Relaxed point defects in ZnSiN2 (Pna21)

Each is one defect in a periodic cell, named by the atoms that it adds and removes. Nearby atoms may have rearranged, and its site needn't be the most stable one. Unless it was free, the lattice is the bulk crystal's, which may come from another functional.

Ga in place of one Zn atom (GaN32Si16Zn15, charge +1), loosely relaxed in r2SCAN+rVV10:
64
Lattice="-5.2243 -6.2409 5.0137 5.2243 -6.2409 5.0137 -5.2243 6.2409 5.0137" pbc="T T T"
N 0.561 -2.168 2.03
N -2.053 -0.95 2.045
Si -0.38 -0.779 2.513
N -0.289 -0.617 4.246
N -2.959 -2.503 4.269
N -3.169 -5.29 4.541
N 2.067 -5.28 4.545
N -0.563 -4.062 4.537
N -3.173 0.949 4.54
Si -4.83 -5.458 5.029
Si 0.391 -5.455 5.017
Si -2.221 -3.914 5.028
Si 2.987 -3.882 5.03
Ga -4.768 -2.339 5.003
Zn 0.437 -2.338 5.022
Zn -2.153 -0.753 5.018
Si -4.834 0.785 5.028
Si -2.235 2.346 5.021
Zn -4.796 3.902 5.01
N -4.936 -5.617 6.755
N 0.292 -5.626 6.754
N -2.323 -3.739 6.752
N 2.908 -3.729 6.759
N -4.93 0.62 6.753
N -2.324 2.507 6.756
N -4.662 -2.168 6.973
N -7.274 -0.946 7.046
N -2.051 -0.943 7.045
N 0.557 -8.418 7.057
N -2.047 -7.184 7.054
N 0.559 -2.168 7.054
Si -2.996 -8.577 7.526
Si 2.228 -8.579 7.513
Si -0.382 -7.023 7.513
Zn -3.047 -5.463 7.525
Zn 2.181 -5.46 7.522
Zn -5.67 -3.911 7.543
Zn -0.428 -3.895 7.52
Si -2.979 -2.338 7.52
Si -5.613 -0.765 7.523
Si -0.382 -0.773 7.528
Zn -3.043 0.781 7.526
Zn -5.654 2.352 7.516
N -2.912 -2.502 9.25
N -2.897 -8.733 9.261
N -0.257 -6.915 9.283
N -8.131 -2.497 9.264
N -5.498 -0.618 9.25
N -0.3 -0.59 9.262
N -0.567 -4.086 9.549
N -0.524 -10.24 9.576
N -3.174 -5.292 9.554
N -5.786 -4.064 9.558
Zn -2.202 -7.004 10.033
Si -4.843 -5.459 10.033
Si -2.234 -3.899 10.03
Zn -4.793 -2.345 10.03
Zn -7.395 -0.779 10.028
Zn -2.181 -0.776 10.033
N -4.933 -5.62 11.767
N -2.322 -3.733 11.768
Si -2.997 -8.575 12.547
Zn -3.047 -5.461 12.533
Zn -5.668 -3.904 12.508

Ga in place of one Zn atom (GaN32Si16Zn15, charge -1), loosely relaxed in r2SCAN+rVV10:
64
Lattice="-5.2243 -6.2409 5.0137 5.2243 -6.2409 5.0137 -5.2243 6.2409 5.0137" pbc="T T T"
N 0.568 -2.159 2.05
N -2.039 -0.916 2.014
Si -0.374 -0.757 2.505
N -2.796 -2.431 4.221
N -0.263 -0.592 4.234
N -3.205 -5.241 4.544
N -3.152 0.961 4.547
N 1.946 -5.317 4.554
N -0.589 -4.042 4.574
Si -4.883 -5.501 4.979
Si 2.956 -3.961 4.975
Si -2.261 -3.848 5.037
Zn 0.44 -2.331 5.001
Zn -2.147 -0.742 5.041
Si -4.822 0.807 5.043
Si -2.199 2.352 5.004
Zn -4.737 3.857 5.039
Si 0.317 -5.44 5.063
Ga -4.86 -2.418 5.08
N -4.928 -5.611 6.728
N 2.925 -3.746 6.719
N -2.323 2.529 6.725
N 0.28 -5.593 6.787
N -2.331 -3.69 6.777
N -4.926 0.652 6.781
N 0.592 -2.18 7.022
N 0.57 -8.388 7.066
N -2.055 -7.17 7.061
N -7.254 -0.934 7.055
N -2.009 -0.921 7.073
N -4.608 -2.067 7.32
Si -2.985 -8.572 7.525
Si 2.255 -8.548 7.526
Si -0.383 -6.992 7.547
Zn -3.05 -5.431 7.521
Zn 2.182 -5.448 7.521
Zn -0.436 -3.872 7.547
Zn -5.612 -3.839 7.457
Si -0.335 -0.787 7.532
Si -2.955 -2.291 7.604
Si -5.603 -0.723 7.601
Zn -3.017 0.8 7.552
Zn -5.66 2.367 7.561
N -8.093 -2.508 9.232
N -0.803 -10.691 9.309
N -2.897 -8.758 9.251
N -0.294 -6.772 9.253
N -2.835 -2.484 9.324
N -0.208 -0.736 9.265
N -5.61 -0.571 9.333
N -5.754 -4.059 9.547
N -3.138 -5.279 9.558
N -0.533 -4.047 9.581
Zn -2.141 -7.039 10.036
Si -4.809 -5.448 10.026
Zn -4.766 -2.305 10
Zn -7.466 -0.756 10.047
Zn -2.14 -0.727 10.013
Si -2.197 -3.892 10.064
N -4.894 -5.636 11.75
N -2.314 -3.728 11.787
Si -2.963 -8.585 12.514
Zn -3.036 -5.451 12.549
Zn -5.646 -3.891 12.486

Ga in place of one Zn atom (GaN32Si16Zn15, atomic moments summing to 0.7 μB), loosely relaxed in r2SCAN+rVV10:
64
Lattice="-5.2243 -6.2409 5.0137 5.2243 -6.2409 5.0137 -5.2243 6.2409 5.0137" pbc="T T T"
N 0.561 -2.161 2.036
N -2.058 -0.944 2.049
Si -0.384 -0.773 2.516
N -0.293 -0.607 4.247
N -2.986 -2.488 4.278
N -3.177 -5.286 4.547
N 2.04 -5.279 4.527
N -0.589 -4.041 4.532
N -3.159 0.968 4.532
Si -4.842 -5.5 5.014
Si 0.372 -5.431 4.999
Si -2.252 -3.889 5.033
Si 2.998 -3.898 5.004
Ga -4.913 -2.323 5.023
Zn 0.44 -2.334 5.006
Zn -2.178 -0.76 5.02
Si -4.829 0.834 5.012
Si -2.214 2.356 5.008
Zn -4.766 3.903 5.022
N 0.294 -5.593 6.724
N 2.914 -3.734 6.739
N -4.929 0.637 6.743
N -2.321 2.519 6.737
N -4.934 -5.623 6.75
N -2.322 -3.726 6.765
N 0.546 -8.392 7.045
N -2.056 -7.174 7.03
N 0.575 -2.169 7.033
N -7.27 -0.931 7.049
N -2.036 -0.937 7.049
N -4.629 -2.148 7.096
Si -2.992 -8.57 7.515
Si 2.208 -8.566 7.533
Si -0.389 -6.979 7.491
Zn -3.046 -5.456 7.53
Zn 2.174 -5.45 7.511
Zn -5.651 -3.889 7.516
Zn -0.427 -3.883 7.527
Si -5.602 -0.756 7.526
Si -0.366 -0.781 7.522
Zn -3.037 0.79 7.515
Zn -5.664 2.361 7.518
Si -2.966 -2.324 7.554
N -2.904 -8.743 9.244
N -0.286 -6.747 9.201
N -8.111 -2.497 9.243
N -2.885 -2.488 9.282
N -0.277 -0.653 9.257
N -5.521 -0.592 9.254
N -0.586 -10.413 9.491
N -3.157 -5.286 9.561
N -5.768 -4.058 9.551
N -0.555 -4.025 9.566
Zn -2.15 -7.026 10.024
Si -4.829 -5.455 10.031
Si -2.224 -3.887 10.049
Zn -4.782 -2.322 10.012
Zn -7.403 -0.77 10.015
Zn -2.172 -0.754 10.033
N -4.923 -5.625 11.76
N -2.336 -3.723 11.784
Si -2.98 -8.574 12.525
Zn -3.045 -5.458 12.541
Zn -5.661 -3.899 12.503

Ga in place of one Zn atom (GaN32Si16Zn15, charge +1), loosely relaxed in HSE06:
64
Lattice="-5.2243 -6.2409 5.0137 5.2243 -6.2409 5.0137 -5.2243 6.2409 5.0137" pbc="T T T"
N 0.574 -2.168 2.034
N -2.044 -0.95 2.052
Si -0.372 -0.785 2.513
N -0.286 -0.612 4.243
N -2.96 -2.513 4.271
N -3.177 -5.292 4.546
N -0.568 -4.062 4.54
N -3.182 0.951 4.544
N 2.058 -5.279 4.551
Si -4.836 -5.456 5.029
Si 0.384 -5.453 5.018
Si -2.224 -3.922 5.028
Si 2.98 -3.883 5.031
Ga -4.769 -2.339 4.999
Zn 0.442 -2.338 5.02
Zn -2.151 -0.753 5.015
Si -4.84 0.791 5.03
Si -2.241 2.343 5.022
Zn -4.789 3.901 5.008
N -2.33 -3.733 6.747
N -4.946 -5.622 6.752
N 0.285 -5.631 6.753
N 2.898 -3.725 6.756
N -4.937 0.618 6.751
N -2.328 2.511 6.753
N -4.648 -2.166 6.97
N -2.042 -0.942 7.049
N 0.568 -8.42 7.059
N -2.038 -7.181 7.061
N 0.569 -2.168 7.06
N -7.265 -0.944 7.052
Si -2.986 -8.572 7.527
Si 2.234 -8.575 7.516
Si -0.373 -7.032 7.513
Zn -3.055 -5.463 7.521
Zn 2.174 -5.46 7.519
Zn -5.677 -3.908 7.537
Zn -0.435 -3.893 7.516
Si -2.969 -2.333 7.521
Si -5.605 -0.77 7.52
Si -0.374 -0.778 7.528
Zn -3.049 0.783 7.524
Zn -5.659 2.353 7.513
N -2.905 -2.507 9.248
N -5.488 -0.617 9.244
N -2.892 -8.736 9.259
N -0.251 -6.909 9.282
N -8.123 -2.5 9.262
N -0.297 -0.586 9.257
N -0.53 -10.24 9.585
N -3.185 -5.291 9.558
N -5.795 -4.064 9.559
N -0.578 -4.089 9.551
Zn -2.2 -7.003 10.033
Si -4.852 -5.455 10.034
Si -2.243 -3.905 10.032
Zn -4.786 -2.347 10.028
Zn -7.386 -0.778 10.027
Zn -2.176 -0.776 10.033
N -4.941 -5.623 11.765
N -2.328 -3.728 11.767
Si -2.989 -8.57 12.548
Zn -3.054 -5.462 12.532
Zn -5.672 -3.902 12.508

Ga in place of one Zn atom (GaN32Si16Zn15, atomic moments summing to 0.7 μB), relaxed in HSE06:
64
Lattice="-5.2243 -6.2409 5.0137 5.2243 -6.2409 5.0137 -5.2243 6.2409 5.0137" pbc="T T T"
N 0.571 -2.168 2.043
N -2.049 -0.951 2.058
Si -0.377 -0.785 2.518
N -0.285 -0.611 4.247
N -2.983 -2.501 4.28
N 2.029 -5.285 4.537
N -0.593 -4.05 4.537
N -3.165 0.961 4.542
N -3.186 -5.291 4.553
Si -4.849 -5.509 5.014
Si 0.366 -5.437 5.005
Si -2.254 -3.901 5.034
Si 2.995 -3.91 5.006
Ga -4.906 -2.329 5.023
Zn 0.449 -2.342 5.008
Zn -2.17 -0.767 5.021
Si -4.834 0.829 5.015
Si -2.217 2.345 5.011
Zn -4.76 3.889 5.022
N -4.939 -5.635 6.749
N 0.288 -5.604 6.726
N 2.911 -3.737 6.738
N -4.934 0.621 6.742
N -2.326 2.514 6.736
N -2.331 -3.727 6.762
N -2.048 -7.183 7.041
N 0.584 -2.177 7.04
N 0.556 -8.397 7.058
N -4.62 -2.153 7.104
N -7.26 -0.943 7.056
N -2.027 -0.947 7.057
Si -2.984 -8.576 7.519
Si 2.218 -8.571 7.537
Si -0.382 -6.989 7.497
Zn -3.051 -5.463 7.53
Zn 2.17 -5.456 7.514
Zn -5.656 -3.895 7.516
Zn -0.434 -3.89 7.528
Si -5.595 -0.769 7.532
Si -0.359 -0.793 7.527
Zn -3.04 0.782 7.518
Zn -5.667 2.353 7.517
Si -2.961 -2.327 7.56
N -2.895 -8.755 9.244
N -0.278 -6.754 9.204
N -8.103 -2.509 9.244
N -2.881 -2.5 9.284
N -0.268 -0.666 9.259
N -5.518 -0.596 9.257
N -0.6 -10.436 9.491
N -3.163 -5.292 9.568
N -5.774 -4.069 9.559
N -0.562 -4.035 9.574
Zn -2.142 -7.035 10.025
Si -4.832 -5.461 10.035
Zn -4.778 -2.331 10.016
Zn -7.399 -0.775 10.018
Zn -2.167 -0.762 10.033
Si -2.229 -3.897 10.053
N -4.929 -5.638 11.76
N -2.34 -3.728 11.785
Si -2.974 -8.58 12.529
Zn -3.05 -5.468 12.539
Zn -5.666 -3.906 12.506

Ga in place of one Zn atom (GaN32Si16Zn15, charge -1), loosely relaxed in HSE06:
64
Lattice="-5.2243 -6.2409 5.0137 5.2243 -6.2409 5.0137 -5.2243 6.2409 5.0137" pbc="T T T"
N -2.029 -0.914 2.02
N 0.579 -2.16 2.053
Si -0.366 -0.763 2.507
N -2.797 -2.436 4.222
N -0.256 -0.587 4.232
N -3.213 -5.242 4.546
N 1.933 -5.311 4.562
N -0.599 -4.039 4.576
N -3.163 0.96 4.552
Si -4.888 -5.499 4.98
Si 2.956 -3.966 4.977
Si -2.269 -3.854 5.037
Zn 0.445 -2.33 4.999
Zn -2.14 -0.742 5.038
Si -4.831 0.815 5.042
Si -2.205 2.346 5.004
Zn -4.733 3.855 5.039
Si 0.304 -5.435 5.065
Ga -4.866 -2.424 5.073
N -4.934 -5.617 6.727
N 2.917 -3.737 6.718
N -2.332 2.532 6.721
N 0.274 -5.594 6.786
N -2.339 -3.686 6.774
N -4.932 0.646 6.776
N 0.6 -2.175 7.025
N 0.58 -8.393 7.071
N -2.045 -7.173 7.069
N -7.243 -0.935 7.058
N -1.999 -0.921 7.076
N -4.596 -2.067 7.321
Si -2.978 -8.569 7.53
Si 2.263 -8.542 7.527
Si -0.373 -6.999 7.541
Zn -3.054 -5.434 7.517
Zn 2.178 -5.446 7.519
Zn -0.44 -3.868 7.543
Zn -5.617 -3.838 7.451
Si -0.329 -0.787 7.536
Si -2.946 -2.286 7.606
Si -5.595 -0.729 7.602
Zn -3.023 0.799 7.553
Zn -5.663 2.369 7.558
N -0.283 -6.767 9.245
N -8.087 -2.513 9.232
N -0.811 -10.703 9.31
N -2.891 -8.764 9.252
N -2.831 -2.487 9.322
N -0.199 -0.733 9.265
N -5.606 -0.567 9.33
N -5.763 -4.059 9.549
N -3.144 -5.277 9.56
N -0.544 -4.045 9.584
Zn -2.135 -7.037 10.033
Si -4.813 -5.442 10.024
Zn -4.765 -2.305 9.996
Zn -7.46 -0.755 10.048
Zn -2.135 -0.723 10.012
Si -2.204 -3.894 10.066
N -4.898 -5.642 11.744
N -2.32 -3.722 11.787
Si -2.958 -8.578 12.518
Zn -3.04 -5.452 12.545
Zn -5.654 -3.896 12.485
